Relaxed surfaces of PtPdAu (P-3m1)

Miller indices refer to the conventional cell with roughly a = 2.8 Å, c = 13.9 Å. A slab's termination, or an adsorbate's site, needn't be the most stable one. Unless it was free, the lattice is the bulk crystal's, which may come from another functional.

A (0001) slab (2 Au, 2 Pd and 2 Pt atoms), relaxed in r2SCAN:
6
Lattice="2.8079 0 0 -1.4039 2.4317 0 0 0 25.7166" pbc="T T F"
Au 0 1.621 7.13
Pd 0 0 9.485
Pt 1.404 0.811 11.727
Pt 0 1.621 13.99
Pd 0 0 16.232
Au 1.404 0.811 18.586

A (0001) slab with O added as an adsorbate (14 Au, 1 O, 14 Pd and 14 Pt atoms), relaxed in r2SCAN with the first 21 atoms held:
43
Lattice="-1.4039 7.2951 0 -7.0197 2.4317 0 0 0 25.7166" pbc="T T F"
Au -2.808 1.621 5.88
Au -7.02 4.053 5.88
Au -4.212 4.053 5.88
Au -1.404 4.053 5.88
Au -5.616 6.485 5.88
Au -2.808 6.485 5.88
Au -7.02 8.916 5.88
Pd 0 0 8.235
Pd -4.212 2.432 8.235
Pd -1.404 2.432 8.235
Pd -5.616 4.863 8.235
Pd -2.808 4.863 8.235
Pd -7.02 7.295 8.235
Pd -4.212 7.295 8.235
Pt -1.404 0.811 10.477
Pt -5.616 3.242 10.477
Pt -2.808 3.242 10.477
Pt -7.02 5.674 10.477
Pt -4.212 5.674 10.477
Pt -1.404 5.674 10.477
Pt -5.616 8.106 10.477
Pt -2.811 1.611 12.739
Pt -7.01 4.055 12.739
Pt -1.411 4.06 12.739
Pt -7.02 8.916 12.734
Pt -4.204 4.057 12.758
Pt -5.617 6.476 12.758
Pt -2.815 6.49 12.758
Pd -1.404 2.432 14.949
Pd -4.219 2.427 14.972
Pd -5.61 4.841 15.009
Pd -2.791 4.879 15.009
Pd -7.02 7.304 14.972
Pd -4.234 7.302 15.009
Pd -8.416 9.722 14.972
Au -1.377 0.816 17.28
Au -2.817 3.217 17.28
Au -7.037 5.694 17.28
Au -4.212 5.674 17.314
Au -5.623 3.336 17.374
Au -1.482 5.621 17.374
Au -5.531 8.065 17.374
O -7.02 8.916 18.637

A (0001) slab with O added as an adsorbate (14 Au, 1 O, 14 Pd and 14 Pt atoms), relaxed in r2SCAN with the first 21 atoms held:
43
Lattice="-1.4039 7.2951 0 -7.0197 2.4317 0 0 0 25.7166" pbc="T T F"
Au -2.808 1.621 5.88
Au -7.02 4.053 5.88
Au -4.212 4.053 5.88
Au -1.404 4.053 5.88
Au -5.616 6.485 5.88
Au -2.808 6.485 5.88
Au -7.02 8.916 5.88
Pd 0 0 8.235
Pd -4.212 2.432 8.235
Pd -1.404 2.432 8.235
Pd -5.616 4.863 8.235
Pd -2.808 4.863 8.235
Pd -7.02 7.295 8.235
Pd -4.212 7.295 8.235
Pt -1.404 0.811 10.477
Pt -5.616 3.242 10.477
Pt -2.808 3.242 10.477
Pt -7.02 5.674 10.477
Pt -4.212 5.674 10.477
Pt -1.404 5.674 10.477
Pt -5.616 8.106 10.477
Pt -2.814 1.622 12.742
Pt -1.402 4.047 12.742
Pt -7.015 4.051 12.747
Pt -4.208 4.058 12.742
Pt -2.809 6.49 12.747
Pt -7.024 8.913 12.747
Pt -5.616 6.485 12.752
Pd 0 0 15.005
Pd -4.233 2.447 14.974
Pd -1.407 2.406 14.974
Pd -5.606 4.849 14.982
Pd -2.784 4.874 14.974
Pd -7.037 7.294 14.982
Pd -4.205 7.311 14.982
Au -2.808 3.242 17.249
Au -7.014 5.664 17.281
Au -4.206 5.684 17.281
Au -5.627 8.106 17.281
Au -1.481 0.839 17.44
Au -5.553 3.295 17.44
Au -1.39 5.593 17.44
O 0 0 18.733

A (0001) slab with O2H added as an adsorbate (14 Au, 1 H, 2 O, 14 Pd and 14 Pt atoms), relaxed in r2SCAN with the first 21 atoms held:
45
Lattice="-1.4039 7.2951 0 -7.0197 2.4317 0 0 0 25.7166" pbc="T T F"
Au -2.808 1.621 5.88
Au -7.02 4.053 5.88
Au -4.212 4.053 5.88
Au -1.404 4.053 5.88
Au -5.616 6.485 5.88
Au -2.808 6.485 5.88
Au -7.02 8.916 5.88
Pd 0 0 8.235
Pd -4.212 2.432 8.235
Pd -1.404 2.432 8.235
Pd -5.616 4.863 8.235
Pd -2.808 4.863 8.235
Pd -7.02 7.295 8.235
Pd -4.212 7.295 8.235
Pt -1.404 0.811 10.477
Pt -5.616 3.242 10.477
Pt -2.808 3.242 10.477
Pt -7.02 5.674 10.477
Pt -4.212 5.674 10.477
Pt -1.404 5.674 10.477
Pt -5.616 8.106 10.477
Pt -2.807 1.627 12.739
Pt -7.025 4.047 12.743
Pt -4.209 4.045 12.739
Pt -5.616 6.488 12.742
Pt -2.812 6.479 12.743
Pt -1.385 4.054 12.759
Pt -7.027 8.918 12.76
Pd -4.213 2.417 14.984
Pd -1.409 2.419 14.983
Pd -5.621 4.853 14.958
Pd -2.801 4.858 14.963
Pd -7.004 7.301 15.019
Pd -4.216 7.295 14.969
Pd -1.418 7.293 14.998
Au -1.397 0.766 17.349
Au -5.624 3.22 17.312
Au -2.811 3.259 17.294
Au -7.033 5.635 17.317
Au -4.23 5.633 17.276
Au -1.412 5.653 17.336
Au -5.643 8.061 17.364
O -4.364 8.177 19.257
O -2.853 2.242 19.734
H -3.699 2.354 20.192

A (0001) slab with O2H added as an adsorbate (14 Au, 1 H, 2 O, 14 Pd and 14 Pt atoms), relaxed in r2SCAN with the first 21 atoms held:
45
Lattice="-1.4039 7.2951 0 -7.0197 2.4317 0 0 0 25.7166" pbc="T T F"
Au -2.808 1.621 5.88
Au -7.02 4.053 5.88
Au -4.212 4.053 5.88
Au -1.404 4.053 5.88
Au -5.616 6.485 5.88
Au -2.808 6.485 5.88
Au -7.02 8.916 5.88
Pd 0 0 8.235
Pd -4.212 2.432 8.235
Pd -1.404 2.432 8.235
Pd -5.616 4.863 8.235
Pd -2.808 4.863 8.235
Pd -7.02 7.295 8.235
Pd -4.212 7.295 8.235
Pt -1.404 0.811 10.477
Pt -5.616 3.242 10.477
Pt -2.808 3.242 10.477
Pt -7.02 5.674 10.477
Pt -4.212 5.674 10.477
Pt -1.404 5.674 10.477
Pt -5.616 8.106 10.477
Pt -2.818 1.619 12.746
Pt -7.018 4.053 12.749
Pt -4.207 4.058 12.744
Pt -1.407 4.053 12.74
Pt -5.611 6.475 12.747
Pt -7.019 8.917 12.746
Pt -2.794 6.496 12.754
Pd -7 2.443 15.013
Pd -4.225 2.437 14.986
Pd -1.405 2.427 14.966
Pd -5.614 4.85 14.995
Pd -2.811 4.867 14.978
Pd -7.021 7.296 14.966
Pd -4.21 7.293 14.977
Au -1.42 0.814 17.325
Au -2.811 3.231 17.298
Au -7.037 5.682 17.298
Au -4.212 5.684 17.33
Au -1.42 5.661 17.32
Au -5.627 8.093 17.31
Au -5.637 3.231 17.393
O -5.334 3.366 19.505
O -4.764 4.627 19.839
H -5.539 5.128 20.136
